Relaxed structures from a DFT study of O on Bi's site in free-standing monolayer BiOCl

They can include metastable forms and reference structures, such as a clean host or a free molecule. Learned potentials proposed many of the starting structures, and made any amorphous part.

A slab (Bi49Cl50O51, charge +2, net moment 1 μB), relaxed in HSE06:
150
Lattice="19.2772 0 0 0 19.2772 0 0 0 21" pbc="T T F"
Cl 0.227 3.806 7.7
Cl 3.836 15.437 7.744
Cl 15.47 19.05 7.704
Cl 15.354 3.922 7.848
Cl 19.265 0.008 7.866
Cl 3.867 3.806 7.871
Cl 7.711 3.84 7.879
Cl 11.541 3.866 7.871
Cl 0.039 7.725 7.861
Cl 3.882 7.735 7.88
Cl 7.696 7.739 7.898
Cl 15.41 7.737 7.871
Cl 11.52 7.756 7.873
Cl 0.042 11.557 7.882
Cl 3.863 11.582 7.905
Cl 7.644 11.634 7.886
Cl 11.536 11.582 7.898
Cl 15.436 11.565 7.879
Cl 0.11 15.427 7.896
Cl 7.694 15.417 7.906
Cl 11.541 15.395 7.88
Cl 15.468 15.406 7.874
Cl 3.843 19.164 7.897
Cl 7.717 19.234 7.882
Cl 11.556 19.24 7.862
Bi 2.138 17.135 8.927
Bi 1.794 2.121 9.134
Bi 17.163 17.487 9.139
Bi 17.38 1.9 9.243
Bi 9.65 5.794 9.246
Bi 13.501 5.779 9.229
Bi 1.913 9.577 9.249
Bi 13.485 9.629 9.246
Bi 1.869 13.376 9.244
Bi 5.886 13.392 9.245
Bi 5.901 17.412 9.244
Bi 9.7 17.363 9.249
Bi 9.643 1.941 9.252
Bi 5.785 1.968 9.283
Bi 13.489 1.969 9.268
Bi 1.935 5.832 9.253
Bi 5.787 5.776 9.271
Bi 17.31 5.789 9.269
Bi 5.773 9.608 9.286
Bi 9.657 9.621 9.263
Bi 17.338 9.637 9.252
Bi 9.672 13.504 9.286
Bi 13.504 13.494 9.272
Bi 17.311 13.493 9.282
Bi 13.449 17.345 9.253
O 17.17 0.018 10.335
O 19.261 2.11 10.333
O 1.998 15.405 10.444
O 3.867 17.279 10.444
O 9.684 -0.001 10.507
O 7.725 1.933 10.519
O 11.589 1.936 10.509
O 15.394 1.971 10.516
O 5.797 3.841 10.513
O 1.974 3.869 10.474
O 9.64 3.858 10.514
O 13.462 3.875 10.487
O 17.306 3.886 10.515
O 0.005 5.756 10.489
O 3.868 5.803 10.511
O 7.718 5.777 10.531
O 11.548 5.804 10.515
O 15.403 5.817 10.486
O 1.934 7.697 10.527
O 5.801 7.705 10.535
O 9.623 7.725 10.516
O 13.473 7.73 10.515
O 17.342 7.689 10.51
O 0.001 9.594 10.506
O 3.861 9.624 10.55
O 15.419 9.638 10.514
O 11.553 9.656 10.516
O 1.935 11.52 10.53
O 9.615 11.574 10.55
O 13.501 11.56 10.531
O 17.343 11.552 10.518
O 3.829 13.53 10.534
O 11.572 13.477 10.534
O 15.437 13.481 10.513
O 9.653 15.418 10.549
O 13.474 15.409 10.512
O 5.748 15.45 10.535
O 7.758 17.344 10.529
O 11.582 17.344 10.528
O 15.41 17.304 10.476
O 13.522 19.274 10.49
O 3.886 1.868 10.567
O 7.703 9.661 10.551
O 5.766 11.59 10.554
O 0.007 13.453 10.558
O 7.688 13.513 10.556
O 17.41 15.391 10.568
O 0.211 17.523 10.576
O 1.735 19.056 10.589
O 5.823 19.271 10.559
O 0.616 18.645 11.145
Bi 3.863 15.415 11.48
Bi 7.826 0.001 11.808
Bi 11.65 0.024 11.77
Bi 15.544 0.052 11.762
Bi 19.231 3.733 11.762
Bi 3.789 3.828 11.796
Bi 15.444 3.835 11.798
Bi 7.744 3.874 11.757
Bi 11.585 3.876 11.779
Bi 3.87 7.646 11.813
Bi 19.253 7.628 11.77
Bi 7.719 7.691 11.803
Bi 11.578 7.701 11.777
Bi 15.404 7.695 11.78
Bi 0.001 11.456 11.809
Bi 3.813 11.459 11.809
Bi 7.771 11.507 11.787
Bi 15.405 11.536 11.757
Bi 11.588 11.559 11.802
Bi 11.633 15.409 11.813
Bi 7.818 15.464 11.807
Bi 15.452 15.491 11.798
Bi 4.084 0.137 11.927
Bi 19.143 15.199 11.924
Cl 13.474 1.949 13.144
Cl 2.062 2.003 13.12
Cl 17.247 2.03 13.097
Cl 1.971 5.78 13.141
Cl 13.447 5.829 13.15
Cl 17.328 5.805 13.145
Cl 17.278 17.209 13.122
Cl 13.496 17.303 13.142
Cl 5.71 1.805 13.246
Cl 9.656 1.922 13.16
Cl 5.796 5.805 13.166
Cl 9.619 5.792 13.157
Cl 17.354 9.62 13.159
Cl 1.949 9.656 13.17
Cl 5.752 9.68 13.19
Cl 9.59 9.687 13.178
Cl 13.484 9.659 13.157
Cl 1.765 13.365 13.155
Cl 9.595 13.526 13.19
Cl 13.47 13.481 13.166
Cl 17.471 13.564 13.242
Cl 9.622 17.331 13.17
Cl 5.907 17.513 13.155
Cl 5.155 14.123 13.269
Cl 2.666 16.605 13.3

A slab (Bi49Cl50O51, charge +1), relaxed in HSE06:
150
Lattice="19.2772 0 0 0 19.2772 0 0 0 21" pbc="T T F"
Cl 0.233 3.826 7.692
Cl 3.85 15.427 7.694
Cl 15.449 19.043 7.693
Cl 3.858 3.817 7.875
Cl 7.708 3.829 7.924
Cl 11.543 3.859 7.907
Cl 15.366 3.909 7.876
Cl 0.021 7.74 7.904
Cl 3.866 7.741 7.906
Cl 7.703 7.712 7.923
Cl 11.549 7.727 7.908
Cl 15.417 7.733 7.907
Cl 0.007 11.545 7.937
Cl 3.84 11.548 7.92
Cl 7.698 11.578 7.932
Cl 11.564 11.574 7.923
Cl 15.447 11.569 7.924
Cl 0.086 15.429 7.894
Cl 7.729 15.437 7.921
Cl 11.535 15.411 7.906
Cl 15.459 15.42 7.874
Cl 3.848 19.191 7.895
Cl 7.732 19.27 7.938
Cl 11.537 19.256 7.904
Cl 0.031 19.245 7.985
Bi 2.232 17.045 8.924
Bi 1.825 2.201 9.115
Bi 17.076 17.451 9.115
Bi 5.777 1.937 9.341
Bi 9.627 1.929 9.303
Bi 17.38 1.896 9.287
Bi 13.471 1.965 9.312
Bi 5.787 5.787 9.321
Bi 9.647 5.796 9.293
Bi 13.496 5.781 9.272
Bi 17.312 5.805 9.312
Bi 1.936 5.887 9.294
Bi 1.943 9.637 9.312
Bi 5.789 9.631 9.313
Bi 9.631 9.646 9.309
Bi 13.48 9.629 9.293
Bi 17.347 9.65 9.303
Bi 1.901 13.407 9.349
Bi 9.645 13.488 9.313
Bi 13.489 13.49 9.321
Bi 17.339 13.5 9.341
Bi 9.64 17.333 9.312
Bi 13.389 17.341 9.294
Bi 5.87 17.375 9.349
Bi 5.803 13.473 9.356
O 0.004 2.117 10.344
O 17.159 19.272 10.344
O 1.95 15.435 10.447
O 3.843 17.327 10.447
O 15.397 1.966 10.541
O 1.976 3.896 10.486
O 13.467 3.869 10.53
O 17.31 3.879 10.542
O 0.005 5.771 10.525
O 3.864 5.822 10.55
O 15.408 5.81 10.53
O 13.454 15.412 10.55
O 15.38 17.3 10.486
O 13.505 19.271 10.525
O 9.662 0.01 10.576
O 3.854 1.872 10.586
O 7.716 1.922 10.585
O 11.583 1.938 10.556
O 5.785 3.837 10.556
O 9.63 3.861 10.567
O 7.709 5.775 10.57
O 11.554 5.794 10.554
O 1.932 7.721 10.576
O 5.8 7.711 10.569
O 9.63 7.714 10.56
O 13.482 7.722 10.554
O 17.339 7.694 10.556
O 3.871 9.647 10.579
O 7.711 9.643 10.581
O 11.563 9.647 10.56
O 15.416 9.646 10.567
O 19.267 9.615 10.576
O 1.913 11.535 10.601
O 5.79 11.57 10.587
O 9.633 11.566 10.581
O 13.501 11.568 10.57
O 17.354 11.561 10.585
O 0.004 13.462 10.631
O 3.842 13.466 10.552
O 7.707 13.487 10.587
O 11.565 13.476 10.569
O 15.44 13.491 10.556
O 5.811 15.435 10.552
O 9.63 15.406 10.579
O 17.405 15.423 10.585
O 11.555 17.345 10.576
O 7.742 17.364 10.602
O 5.815 19.272 10.632
O 0.165 17.624 10.671
O 1.652 19.109 10.673
O 0.683 18.593 11.289
Bi 11.64 0.016 11.827
Bi 15.542 0.04 11.784
Bi 19.236 3.734 11.784
Bi 3.788 3.843 11.821
Bi 15.442 3.835 11.824
Bi 7.735 3.886 11.802
Bi 11.579 3.875 11.82
Bi 19.261 7.636 11.826
Bi 3.875 7.696 11.845
Bi 7.718 7.719 11.836
Bi 11.568 7.708 11.814
Bi 15.402 7.698 11.82
Bi 15.391 11.541 11.802
Bi 3.89 11.567 11.835
Bi 11.558 11.559 11.836
Bi 7.709 15.386 11.835
Bi 11.58 15.402 11.845
Bi 3.775 15.501 11.803
Bi 15.433 15.488 11.821
Bi 7.835 0 11.861
Bi -0.001 11.441 11.86
Bi 7.727 11.55 11.863
Bi 4.047 0.116 11.966
Bi 19.16 15.23 11.965
Cl 17.275 2 13.108
Cl 9.65 1.925 13.221
Cl 13.485 1.942 13.191
Cl 2.038 2.025 13.154
Cl 1.962 5.784 13.178
Cl 5.783 5.794 13.21
Cl 9.625 5.774 13.209
Cl 13.465 5.811 13.197
Cl 17.333 5.791 13.191
Cl 1.907 9.632 13.227
Cl 5.792 9.647 13.226
Cl 9.633 9.643 13.226
Cl 17.35 9.626 13.221
Cl 13.502 9.652 13.209
Cl 5.792 13.485 13.211
Cl 9.629 13.485 13.226
Cl 13.482 13.495 13.21
Cl 1.866 13.568 13.217
Cl 17.253 17.238 13.152
Cl 13.491 17.315 13.178
Cl 5.709 17.411 13.217
Cl 9.645 17.37 13.226
Cl 5.667 1.785 13.307
Cl 17.492 13.611 13.308
Cl 2.07 17.208 13.26

A slab (Bi49Cl50O51, charge -1), relaxed in r2SCAN+rVV10:
150
Lattice="19.2536 0 0 0 19.2536 0 0 0 21" pbc="T T F"
Cl 19.195 0.058 7.798
Cl 0.073 3.921 7.775
Cl 3.877 15.375 7.797
Cl 15.332 19.181 7.776
Cl 3.854 3.833 7.878
Cl 7.686 3.822 7.901
Cl 11.516 3.862 7.889
Cl 15.335 3.918 7.865
Cl 0.009 7.726 7.886
Cl 3.867 7.705 7.886
Cl 7.695 7.693 7.894
Cl 11.532 7.721 7.889
Cl 15.391 7.737 7.889
Cl 0.009 11.544 7.891
Cl 3.86 11.528 7.88
Cl 7.707 11.547 7.888
Cl 11.56 11.558 7.894
Cl 15.43 11.566 7.901
Cl 0.063 15.42 7.867
Cl 7.726 15.394 7.881
Cl 11.548 15.388 7.886
Cl 15.419 15.399 7.878
Cl 3.832 19.188 7.867
Cl 7.708 19.244 7.891
Cl 11.527 19.245 7.887
Bi 2.093 17.163 9.059
Bi 1.797 1.992 9.221
Bi 17.264 17.459 9.221
Bi 5.727 1.887 9.315
Bi 9.618 1.916 9.294
Bi 13.484 1.937 9.301
Bi 17.348 1.908 9.272
Bi 5.749 5.746 9.299
Bi 1.912 5.778 9.289
Bi 9.618 5.768 9.289
Bi 13.476 5.779 9.279
Bi 17.317 5.771 9.301
Bi 1.926 9.603 9.299
Bi 5.777 9.607 9.29
Bi 9.628 9.627 9.29
Bi 13.487 9.637 9.29
Bi 17.338 9.638 9.294
Bi 1.924 13.42 9.3
Bi 5.797 13.458 9.3
Bi 9.648 13.477 9.29
Bi 13.51 13.505 9.299
Bi 17.369 13.53 9.315
Bi 5.836 17.332 9.3
Bi 9.652 17.328 9.299
Bi 13.477 17.343 9.289
O 17.161 0.03 10.386
O 19.225 2.094 10.385
O 13.492 0.001 10.54
O 3.769 1.823 10.536
O 5.745 3.799 10.546
O 1.95 3.853 10.514
O 13.444 3.873 10.538
O 0 5.762 10.54
O 15.381 5.81 10.538
O 9.613 7.701 10.549
O 11.553 9.641 10.549
O 3.855 13.448 10.531
O 15.455 13.508 10.546
O 1.941 15.405 10.478
O 5.806 15.399 10.532
O 17.432 15.485 10.537
O 3.849 17.311 10.478
O 15.401 17.305 10.514
O 0.15 17.477 10.471
O 1.778 19.103 10.469
O 9.637 -0.001 10.563
O 7.689 1.903 10.555
O 11.555 1.926 10.556
O 15.368 1.977 10.558
O 9.611 3.842 10.557
O 17.278 3.886 10.558
O 3.852 5.779 10.555
O 7.683 5.751 10.561
O 11.531 5.789 10.553
O 1.927 7.697 10.563
O 5.782 7.691 10.552
O 13.465 7.723 10.553
O 17.328 7.699 10.556
O 0.002 9.617 10.563
O 3.86 9.619 10.556
O 7.703 9.624 10.558
O 15.412 9.643 10.557
O 1.927 11.532 10.563
O 5.788 11.544 10.557
O 9.63 11.551 10.558
O 13.503 11.571 10.561
O 17.351 11.565 10.555
O 0.03 13.481 10.582
O 7.71 13.466 10.557
O 11.563 13.472 10.552
O 9.635 15.394 10.556
O 13.475 15.402 10.556
O 7.722 17.327 10.563
O 11.557 17.328 10.563
O 5.773 19.224 10.582
O 0.508 18.747 11.049
Bi 11.596 0.008 11.818
Bi 15.532 0.041 11.801
Bi 19.215 3.724 11.801
Bi 3.783 3.788 11.823
Bi 7.684 3.837 11.807
Bi 15.406 3.849 11.833
Bi 11.553 3.857 11.816
Bi 3.852 7.669 11.826
Bi 7.696 7.691 11.817
Bi 11.551 7.704 11.811
Bi 15.398 7.702 11.816
Bi 19.246 7.66 11.817
Bi 0.004 11.54 11.829
Bi 3.869 11.538 11.814
Bi 7.716 11.539 11.825
Bi 11.565 11.559 11.818
Bi 15.419 11.572 11.807
Bi 3.841 15.416 11.81
Bi 7.718 15.386 11.815
Bi 11.587 15.402 11.826
Bi 15.469 15.472 11.824
Bi 7.716 19.251 11.829
Bi 0.039 15.456 11.863
Bi 3.8 19.221 11.863
Cl 1.979 1.937 13.132
Cl 17.315 17.276 13.133
Cl 5.71 1.843 13.209
Cl 9.613 1.922 13.217
Cl 13.44 1.953 13.216
Cl 17.238 2.016 13.155
Cl 1.963 5.765 13.2
Cl 5.772 5.76 13.212
Cl 9.601 5.771 13.214
Cl 13.433 5.82 13.219
Cl 17.301 5.813 13.216
Cl 1.934 9.623 13.22
Cl 5.787 9.625 13.222
Cl 9.622 9.631 13.221
Cl 17.332 9.64 13.217
Cl 13.481 9.651 13.214
Cl 1.933 13.505 13.195
Cl 5.782 13.471 13.213
Cl 9.628 13.466 13.222
Cl 13.492 13.481 13.212
Cl 17.407 13.54 13.209
Cl 2.08 17.172 13.225
Cl 5.746 17.318 13.195
Cl 9.629 17.32 13.221
Cl 13.488 17.29 13.2

A slab (Bi49Cl50O51, charge -2, net moment 1 μB), relaxed in r2SCAN+rVV10:
150
Lattice="19.2536 0 0 0 19.2536 0 0 0 21" pbc="T T F"
Cl 0.17 3.871 7.737
Cl 0.094 15.297 7.719
Cl 15.289 0.004 7.768
Cl 15.368 3.892 7.841
Cl 3.869 7.719 7.845
Cl 7.708 7.696 7.85
Cl 11.542 7.7 7.842
Cl 15.408 7.708 7.848
Cl 3.869 11.533 7.847
Cl 11.537 11.538 7.841
Cl 15.399 11.525 7.843
Cl 7.71 11.55 7.85
Cl 15.349 15.344 7.83
Cl 0.01 19.243 7.849
Cl 3.853 0.002 7.926
Cl 7.697 0.003 7.888
Cl 11.526 0 7.863
Cl 3.862 3.834 7.855
Cl 7.704 3.835 7.867
Cl 11.534 3.857 7.853
Cl 0.02 7.721 7.851
Cl 0.017 11.518 7.851
Cl 3.893 15.388 7.85
Cl 7.707 15.414 7.869
Cl 11.525 15.392 7.851
Bi 1.873 2.097 9.213
Bi 1.848 17.214 9.215
Bi 5.747 1.914 9.323
Bi 9.632 1.92 9.283
Bi 13.514 1.916 9.272
Bi 17.374 1.866 9.286
Bi 1.934 5.83 9.288
Bi 5.777 5.778 9.293
Bi 9.63 5.772 9.266
Bi 13.486 5.763 9.259
Bi 17.327 5.764 9.295
Bi 1.923 9.637 9.279
Bi 5.782 9.635 9.273
Bi 9.624 9.63 9.26
Bi 13.475 9.625 9.26
Bi 17.335 9.628 9.268
Bi 1.927 13.457 9.274
Bi 5.768 13.494 9.287
Bi 9.624 13.488 9.267
Bi 13.478 13.486 9.256
Bi 17.323 13.492 9.274
Bi 9.625 17.34 9.282
Bi 13.502 17.338 9.27
Bi 5.734 17.351 9.319
Bi 17.353 17.368 9.262
O 19.243 17.079 10.321
O 0.021 2.124 10.372
O 17.2 19.241 10.381
O 13.504 -0.001 10.525
O 11.562 1.924 10.537
O 15.401 1.958 10.537
O 5.793 3.847 10.536
O 1.989 3.895 10.517
O 9.627 3.85 10.535
O 13.468 3.865 10.522
O 17.3 3.878 10.548
O 0.014 5.77 10.526
O 3.871 5.828 10.532
O 7.706 5.776 10.54
O 11.547 5.78 10.526
O 15.401 5.8 10.515
O 1.928 7.722 10.549
O 5.802 7.713 10.537
O 9.626 7.699 10.522
O 13.47 7.707 10.527
O 17.332 7.693 10.529
O 3.865 9.631 10.528
O 7.715 9.628 10.533
O 11.543 9.623 10.519
O 15.405 9.623 10.519
O 19.249 9.627 10.536
O 1.926 11.543 10.543
O 5.799 11.546 10.537
O 13.464 11.536 10.524
O 9.624 11.552 10.521
O 17.328 11.555 10.526
O 3.869 13.441 10.531
O 15.385 13.443 10.51
O 0.006 13.484 10.514
O 7.705 13.483 10.542
O 11.541 13.469 10.527
O 1.984 15.37 10.516
O 5.785 15.414 10.537
O 9.625 15.407 10.535
O 13.458 15.384 10.516
O 17.273 15.362 10.535
O 11.559 17.33 10.537
O 15.388 17.288 10.534
O 5.769 0.005 10.61
O 9.639 0.001 10.55
O 3.825 1.903 10.583
O 7.709 1.914 10.558
O 7.706 17.343 10.557
O 3.828 17.365 10.573
O 1.853 19.168 10.666
O 0.807 0.02 11.49
Bi 7.737 0.002 11.824
Bi 11.612 0.002 11.796
Bi 19.233 3.743 11.801
Bi 3.825 3.837 11.849
Bi 11.571 3.848 11.79
Bi 15.423 3.83 11.812
Bi 7.705 3.854 11.796
Bi 3.865 7.708 11.807
Bi 7.712 7.71 11.8
Bi 11.552 7.699 11.785
Bi 15.397 7.699 11.788
Bi 19.25 7.684 11.802
Bi 3.86 11.566 11.803
Bi 7.707 11.556 11.799
Bi 11.55 11.554 11.785
Bi 15.395 11.556 11.783
Bi 19.247 11.577 11.793
Bi 3.812 15.438 11.835
Bi 7.698 15.409 11.796
Bi 11.566 15.407 11.789
Bi 15.413 15.412 11.806
Bi 19.224 15.503 11.78
Bi 15.553 19.243 11.774
Bi 3.867 0.016 11.899
Cl 17.285 2.015 13.139
Cl 17.267 17.225 13.139
Cl 5.795 1.933 13.241
Cl 9.64 1.931 13.22
Cl 13.456 1.95 13.207
Cl 1.972 5.827 13.196
Cl 5.812 5.809 13.223
Cl 9.632 5.782 13.211
Cl 13.455 5.81 13.209
Cl 17.315 5.811 13.208
Cl 1.924 9.628 13.208
Cl 5.81 9.627 13.221
Cl 9.635 9.623 13.214
Cl 13.469 9.62 13.205
Cl 17.327 9.622 13.198
Cl 1.963 13.436 13.193
Cl 5.806 13.449 13.221
Cl 13.447 13.433 13.209
Cl 17.305 13.434 13.204
Cl 9.629 13.468 13.211
Cl 2.04 17.146 13.237
Cl 5.789 17.328 13.242
Cl 9.637 17.321 13.22
Cl 13.45 17.3 13.206
Cl 2.102 2.157 13.281

A slab (Bi49Cl50O51, charge -2, net moment 1 μB), relaxed in r2SCAN+rVV10:
150
Lattice="19.2536 0 0 0 19.2536 0 0 0 21" pbc="T T F"
Cl 0.154 3.883 7.742
Cl 0.087 15.294 7.717
Cl 15.285 0.005 7.767
Cl 15.367 3.894 7.842
Cl 3.868 7.72 7.845
Cl 7.706 7.696 7.85
Cl 11.538 7.7 7.843
Cl 15.405 7.709 7.848
Cl 3.87 11.535 7.846
Cl 11.532 11.542 7.841
Cl 15.395 11.526 7.842
Cl 7.708 11.553 7.849
Cl 15.345 15.343 7.829
Cl 3.893 15.39 7.848
Cl 0.005 19.243 7.848
Cl 3.846 0.005 7.926
Cl 7.693 0.007 7.889
Cl 11.525 0.002 7.863
Cl 3.856 3.836 7.853
Cl 7.701 3.834 7.867
Cl 11.532 3.858 7.854
Cl 0.018 7.721 7.852
Cl 0.014 11.518 7.85
Cl 7.705 15.42 7.869
Cl 11.522 15.396 7.851
Bi 1.883 2.094 9.215
Bi 1.851 17.212 9.214
Bi 5.751 1.91 9.324
Bi 9.633 1.917 9.283
Bi 13.517 1.913 9.271
Bi 17.381 1.862 9.284
Bi 1.935 5.828 9.288
Bi 5.778 5.775 9.294
Bi 9.632 5.769 9.267
Bi 13.489 5.761 9.26
Bi 17.332 5.76 9.294
Bi 1.925 9.635 9.279
Bi 5.783 9.631 9.272
Bi 9.626 9.626 9.26
Bi 13.478 9.622 9.26
Bi 17.338 9.625 9.268
Bi 1.927 13.454 9.273
Bi 5.769 13.49 9.285
Bi 9.626 13.483 9.267
Bi 13.481 13.483 9.256
Bi 17.326 13.49 9.272
Bi 5.736 17.347 9.319
Bi 9.626 17.335 9.282
Bi 13.503 17.335 9.268
Bi 17.356 17.365 9.259
O 19.243 17.08 10.319
O 0.024 2.123 10.371
O 17.201 19.239 10.379
O 13.503 -0.002 10.524
O 11.562 1.924 10.537
O 15.402 1.957 10.537
O 5.792 3.845 10.537
O 9.627 3.849 10.536
O 1.989 3.895 10.519
O 13.469 3.865 10.523
O 17.301 3.878 10.548
O 0.014 5.772 10.528
O 3.871 5.828 10.532
O 7.705 5.775 10.541
O 11.546 5.78 10.526
O 15.401 5.799 10.516
O 1.929 7.722 10.55
O 5.803 7.712 10.537
O 9.625 7.698 10.522
O 13.47 7.707 10.527
O 17.332 7.693 10.529
O 3.865 9.63 10.528
O 7.715 9.627 10.533
O 11.542 9.622 10.519
O 15.404 9.623 10.518
O 19.25 9.627 10.536
O 1.927 11.542 10.542
O 5.8 11.546 10.536
O 13.463 11.536 10.524
O 9.623 11.552 10.521
O 17.328 11.554 10.525
O 3.869 13.441 10.53
O 15.384 13.442 10.51
O 0.006 13.483 10.512
O 7.705 13.483 10.542
O 11.54 13.469 10.527
O 1.984 15.37 10.514
O 5.785 15.414 10.536
O 9.623 15.407 10.535
O 13.458 15.383 10.515
O 17.273 15.36 10.533
O 11.559 17.33 10.536
O 15.388 17.288 10.533
O 5.769 0.006 10.611
O 9.639 0.001 10.551
O 3.822 1.903 10.583
O 7.709 1.914 10.557
O 7.704 17.344 10.557
O 3.83 17.364 10.572
O 1.855 19.165 10.656
O 0.812 0.024 11.485
Bi 7.739 -0.002 11.824
Bi 11.612 -0.001 11.794
Bi 19.236 3.739 11.801
Bi 11.574 3.844 11.79
Bi 15.426 3.826 11.811
Bi 7.707 3.851 11.797
Bi 3.866 7.705 11.807
Bi 7.714 7.706 11.8
Bi 11.555 7.696 11.786
Bi 15.399 7.695 11.788
Bi 19.251 7.682 11.803
Bi 3.861 11.563 11.802
Bi 7.708 11.552 11.798
Bi 11.552 11.551 11.784
Bi 15.397 11.555 11.782
Bi 19.248 11.575 11.793
Bi 3.812 15.433 11.834
Bi 7.699 15.404 11.796
Bi 11.567 15.404 11.789
Bi 15.414 15.411 11.804
Bi 19.224 15.504 11.778
Bi 15.553 19.242 11.772
Bi 3.868 0.009 11.899
Bi 3.827 3.834 11.852
Cl 17.286 2.014 13.14
Cl 17.27 17.227 13.134
Cl 5.789 1.934 13.24
Cl 9.639 1.931 13.221
Cl 13.457 1.952 13.207
Cl 1.971 5.831 13.197
Cl 5.809 5.811 13.225
Cl 9.63 5.783 13.212
Cl 13.453 5.811 13.209
Cl 17.314 5.814 13.21
Cl 1.922 9.632 13.208
Cl 5.808 9.63 13.22
Cl 9.632 9.625 13.214
Cl 13.465 9.622 13.204
Cl 17.326 9.626 13.198
Cl 1.964 13.438 13.192
Cl 13.443 13.435 13.208
Cl 17.303 13.434 13.202
Cl 5.805 13.451 13.219
Cl 9.625 13.472 13.211
Cl 2.041 17.148 13.234
Cl 5.783 17.335 13.243
Cl 9.636 17.325 13.22
Cl 13.45 17.299 13.206
Cl 2.101 2.16 13.283

A slab (Bi49Cl50O51, charge -2, net moment 1 μB), relaxed in HSE06:
150
Lattice="19.2772 0 0 0 19.2772 0 0 0 21" pbc="T T F"
Cl 15.291 0.005 7.74
Cl 0.21 3.851 7.688
Cl 0.114 15.332 7.693
Cl 11.535 0.002 7.842
Cl 3.855 3.828 7.835
Cl 7.713 3.836 7.841
Cl 11.54 3.865 7.826
Cl 15.373 3.906 7.814
Cl 0.018 7.732 7.828
Cl 3.86 7.732 7.817
Cl 7.713 7.707 7.824
Cl 11.547 7.711 7.814
Cl 15.427 7.719 7.819
Cl 0.014 11.536 7.831
Cl 3.862 11.549 7.821
Cl 15.417 11.54 7.816
Cl 7.716 11.566 7.824
Cl 11.544 11.554 7.813
Cl 3.897 15.413 7.837
Cl 7.719 15.44 7.842
Cl 11.532 15.416 7.825
Cl 15.356 15.358 7.806
Cl 19.259 19.261 7.831
Cl 3.859 -0.001 7.915
Cl 7.705 0.008 7.871
Bi 1.868 2.138 9.184
Bi 13.5 5.768 9.244
Bi 9.634 9.639 9.245
Bi 13.488 9.637 9.248
Bi 13.494 13.503 9.243
Bi 1.838 17.221 9.211
Bi 17.37 17.387 9.247
Bi 5.755 1.917 9.32
Bi 9.639 1.923 9.269
Bi 13.526 1.918 9.258
Bi 17.395 1.861 9.269
Bi 5.785 5.784 9.289
Bi 9.641 5.781 9.253
Bi 17.335 5.785 9.288
Bi 1.943 5.855 9.281
Bi 5.788 9.646 9.264
Bi 17.355 9.642 9.257
Bi 1.926 9.653 9.268
Bi 1.932 13.469 9.271
Bi 5.773 13.51 9.281
Bi 9.635 13.497 9.254
Bi 17.336 13.499 9.269
Bi 5.741 17.359 9.313
Bi 9.632 17.355 9.27
Bi 13.512 17.355 9.257
O 0.012 2.153 10.334
O 19.251 17.083 10.299
O 17.197 19.265 10.349
O 9.649 0.002 10.534
O 13.518 -0.001 10.505
O 7.719 1.915 10.543
O 11.573 1.926 10.518
O 15.413 1.962 10.521
O 1.992 3.902 10.499
O 5.807 3.855 10.517
O 9.635 3.855 10.514
O 13.476 3.874 10.498
O 17.31 3.893 10.532
O 0.01 5.779 10.506
O 7.714 5.786 10.522
O 11.556 5.79 10.504
O 15.414 5.817 10.49
O 3.873 5.851 10.507
O 1.924 7.736 10.531
O 5.811 7.724 10.519
O 9.635 7.709 10.5
O 13.482 7.72 10.506
O 17.349 7.702 10.508
O 3.867 9.643 10.506
O 7.723 9.64 10.512
O 11.554 9.634 10.496
O 15.421 9.636 10.497
O 19.267 9.641 10.518
O 13.475 11.547 10.503
O 1.921 11.556 10.526
O 5.807 11.558 10.52
O 9.635 11.564 10.499
O 17.347 11.572 10.507
O 3.871 13.445 10.509
O 0.002 13.505 10.501
O 7.718 13.496 10.524
O 11.551 13.484 10.507
O 15.397 13.452 10.487
O 1.985 15.394 10.51
O 5.806 15.426 10.517
O 9.633 15.425 10.514
O 13.465 15.4 10.493
O 17.284 15.372 10.524
O 15.399 17.308 10.52
O 7.717 17.367 10.544
O 11.571 17.353 10.518
O 5.776 0.006 10.599
O 3.839 1.91 10.585
O 3.854 17.375 10.574
O 1.871 19.149 10.675
O 0.882 -0.002 11.53
Bi 15.557 19.265 11.742
Bi 11.623 0.001 11.768
Bi 3.818 3.82 11.842
Bi 15.442 3.827 11.789
Bi 19.241 3.76 11.766
Bi 7.713 3.861 11.768
Bi 11.584 3.852 11.76
Bi 3.873 7.712 11.782
Bi 7.722 7.72 11.775
Bi 11.565 7.707 11.757
Bi 15.407 7.709 11.761
Bi 19.272 7.696 11.779
Bi 3.867 11.582 11.777
Bi 7.717 11.566 11.774
Bi 11.562 11.566 11.756
Bi 15.408 11.57 11.756
Bi 19.27 11.585 11.772
Bi 7.708 15.418 11.768
Bi 11.579 15.422 11.76
Bi 15.43 15.436 11.787
Bi 3.806 15.468 11.833
Bi 19.232 15.508 11.755
Bi 7.763 19.275 11.801
Bi 3.906 0.009 11.872
Cl 17.271 2.057 13.143
Cl 17.249 17.215 13.144
Cl 5.793 1.945 13.234
Cl 9.65 1.929 13.209
Cl 13.465 1.962 13.194
Cl 5.819 5.831 13.21
Cl 9.641 5.794 13.197
Cl 13.462 5.827 13.192
Cl 17.326 5.827 13.196
Cl 1.973 5.857 13.181
Cl 1.91 9.644 13.194
Cl 5.819 9.64 13.207
Cl 9.643 9.636 13.2
Cl 13.48 9.633 13.19
Cl 17.345 9.636 13.183
Cl 1.967 13.436 13.181
Cl 13.452 13.444 13.194
Cl 17.313 13.446 13.194
Cl 5.818 13.452 13.209
Cl 9.639 13.484 13.198
Cl 13.457 17.317 13.194
Cl 5.792 17.352 13.238
Cl 9.648 17.354 13.209
Cl 2.127 2.227 13.312
Cl 2.088 17.097 13.281
